Relaxed structures: Nb3TiC2Sn2

In Nb3TiC2Sn2, every Nb atom was replaced by Mo or Ta. Each began in the structure of Nb3TiC2Sn2, and the atoms and the lattice relaxed within its symmetry.

Nb3TiC2Sn2 (P3m1), relaxed in TM (VASP):
{"group": "P3m1", "cell": {"a": 3.194, "c": 13.896}, "sites": [["C", "1c", "2/3", "1/3", 0.4176], ["C", "1c", "2/3", "1/3", 0.9238], ["Nb", "1a", 0, 0, 0.3338], ["Nb", "1b", "1/3", "2/3", 0.5013], ["Nb", "1b", "1/3", "2/3", 0.8366], ["Sn", "1a", 0, 0, 0.6695], ["Sn", "1b", "1/3", "2/3", 0.1654], ["Ti", "1a", 0, 0, 0.0016]]}

Mo3TiC2Sn2 (P3m1), relaxed in PBEsol (our DFT code):
{"group": "P3m1", "cell": {"a": 3.16, "c": 13.365}, "sites": [["C", "1c", "2/3", "1/3", 0.4188], ["C", "1c", "2/3", "1/3", 0.9188], ["Mo", "1a", 0, 0, 0.3369], ["Mo", "1b", "1/3", "2/3", 0.499], ["Mo", "1b", "1/3", "2/3", 0.8378], ["Sn", "1a", 0, 0, 0.668], ["Sn", "1b", "1/3", "2/3", 0.1714], ["Ti", "1a", 0, 0, 0.9987]]}

Mo3TiC2Sn2 (P3m1), relaxed in TM (VASP):
{"group": "P3m1", "cell": {"a": 3.161, "c": 13.459}, "sites": [["C", "1c", "2/3", "1/3", 0.4187], ["C", "1c", "2/3", "1/3", 0.919], ["Mo", "1a", 0, 0, 0.3367], ["Mo", "1b", "1/3", "2/3", 0.4992], ["Mo", "1b", "1/3", "2/3", 0.8373], ["Sn", "1a", 0, 0, 0.6679], ["Sn", "1b", "1/3", "2/3", 0.1716], ["Ti", "1a", 0, 0, 0.9993]]}

Ta3TiC2Sn2 (P3m1), relaxed in TM (VASP):
{"group": "P3m1", "cell": {"a": 3.185, "c": 13.855}, "sites": [["C", "1c", "2/3", "1/3", 0.4178], ["C", "1c", "2/3", "1/3", 0.9224], ["Sn", "1a", 0, 0, 0.6693], ["Sn", "1b", "1/3", "2/3", 0.1662], ["Ta", "1a", 0, 0, 0.3339], ["Ta", "1b", "1/3", "2/3", 0.5017], ["Ta", "1b", "1/3", "2/3", 0.8364], ["Ti", "1a", 0, 0, 0.0018]]}

Mo3TiC2Sn2 (P3m1), held on the lattice of Nb3TiC2Sn2, relaxed in r2SCAN (our DFT code):
{"group": "P3m1", "cell": {"a": 3.245, "c": 13.755}, "sites": [["C", "1c", "2/3", "1/3", 0.4198], ["C", "1c", "2/3", "1/3", 0.9171], ["Mo", "1a", 0, 0, 0.34], ["Mo", "1b", "1/3", "2/3", 0.4966], ["Mo", "1b", "1/3", "2/3", 0.8404], ["Sn", "1a", 0, 0, 0.6674], ["Sn", "1b", "1/3", "2/3", 0.1747], ["Ti", "1a", 0, 0, 0.9937]]}

Mo3TiC2Sn2 (P3m1), held on the lattice of Nb3TiC2Sn2, relaxed in PBEsol (our DFT code):
{"group": "P3m1", "cell": {"a": 3.2, "c": 13.78}, "sites": [["C", "1c", "2/3", "1/3", 0.4195], ["C", "1c", "2/3", "1/3", 0.9175], ["Mo", "1a", 0, 0, 0.3398], ["Mo", "1b", "1/3", "2/3", 0.4973], ["Mo", "1b", "1/3", "2/3", 0.839], ["Sn", "1a", 0, 0, 0.6675], ["Sn", "1b", "1/3", "2/3", 0.1737], ["Ti", "1a", 0, 0, 0.9953]]}

Mo3TiC2Sn2 (P3m1), held on the lattice of Nb3TiC2Sn2, relaxed in TM (VASP):
{"group": "P3m1", "cell": {"a": 3.194, "c": 13.9}, "sites": [["C", "1c", "2/3", "1/3", 0.4192], ["C", "1c", "2/3", "1/3", 0.9178], ["Mo", "1a", 0, 0, 0.3393], ["Mo", "1b", "1/3", "2/3", 0.4975], ["Mo", "1b", "1/3", "2/3", 0.8384], ["Sn", "1a", 0, 0, 0.6676], ["Sn", "1b", "1/3", "2/3", 0.1735], ["Ti", "1a", 0, 0, 0.9963]]}
